Relaxed surfaces of KMgBi (P4/nmm)

Miller indices refer to the conventional cell with roughly a = 4.9 Å, c = 8.3 Å. A slab's termination, or an adsorbate's site, needn't be the most stable one. Unless it was free, the lattice is the bulk crystal's, which may come from another functional.

A (001) slab (4 Bi, 4 K and 4 Mg atoms), relaxed in r2SCAN+rVV10:
12
Lattice="4.8704 0 0 0 4.8704 0 0 0 29.7503" pbc="T T F"
K 1.218 1.218 7.823
Bi 3.653 3.653 8.974
Mg 3.653 1.218 10.712
Mg 1.218 3.653 10.712
Bi 1.218 1.218 12.432
K 3.653 3.653 13.626
K 1.218 1.218 16.124
Bi 3.653 3.653 17.318
Mg 3.653 1.218 19.038
Mg 1.218 3.653 19.038
Bi 1.218 1.218 20.776
K 3.653 3.653 21.927
